Na2CdSe2 (P3m1)

Na2CdSe2 was modelled from Na2CdS2 (P3m1; itself a constructed crystal) by replacing S by Se.

Method
We optimised the atoms and lattice with plane-wave r2SCAN in VASP, keeping the symmetry. We then ran the hybrid HSE06 (VASP) on the result.

Computing times, on virtual CPUs of a shared AMD EPYC server
Method | k-points | One run
r2SCAN (VASP) | 7×7×4 | 78 s on 1 CPU
HSE06 (VASP) | 4×4×2 | 2.6 min on 1 CPU
DD-RSH-CAM (VASP) | 4×4×2 | 4.1 min on 1 CPU
One run is the wall time to compute the 5-atom cell from scratch, at fixed geometry with those k-points, plus any analysis of its bands, orbitals and charges, which differs between methods. One run of DD-RSH-CAM (VASP) leaves out the run for its permittivity.

For the thermal conductivity, force constants were fitted to randomly displaced supercells, with k-meshes of their own, for the phonons' Boltzmann equation with three-phonon, four-phonon and isotope scattering. The crystal is perfect, ordered and at its 0 K volume, and conduction and scattering by electrons are left out. With r2SCAN or PBEsol, half of about 90 measured crystals came within a fifth and nine in ten within a factor of 2, not counting the softest and most anharmonic, for which no value is given. Heat that tunnels between modes is added, by Wigner's formula. Where no program gave Born charges under r2SCAN, PBEsol's were used, which in eleven tests changed a value by up to 4%. A learned potential lacks long-range dipole forces, and is typically 10 to 25% from DFT.

Properties
Band gap (eV): r2SCAN gives 1.08, HSE06 gives 1.49
Formation energy (eV/atom): r2SCAN gives −1.061
Volume per atom (Å³): r2SCAN gives 25.01
Mean lattice thermal conductivity at 300 K (W/(m K)): r2SCAN gives 1.36

In r2SCAN the gap is direct; the valence edge is mainly Se p; the conduction edge is mainly Cd s and Se s. SOGGA typically makes a semiconductor's gap 1.2 eV too narrow. SOGGA in the program VASP disagrees on the band gap, giving 0.51 eV. PBEsol in the program VASP disagrees on the band gap, giving 0.52 eV.

Stability
At 0 K, PBEsol in the program VASP finds no imaginary vibration at the zone centre.

Structure
data_Na2CdSe2
_symmetry_space_group_name_H-M 'P3m1'
_symmetry_Int_Tables_number 156
_cell_length_a 4.527
_cell_length_b 4.527
_cell_length_c 7.044
_cell_angle_alpha 90
_cell_angle_beta 90
_cell_angle_gamma 120
loop_
_atom_site_label
_atom_site_fract_x
_atom_site_fract_y
_atom_site_fract_z
Na1 0.3333 0.6667 0.9945
Na2 0.6667 0.3333 0.3127
Se1 0.3333 0.6667 0.5795
Se2 0 0 0.0954
Cd1 0 0 0.7156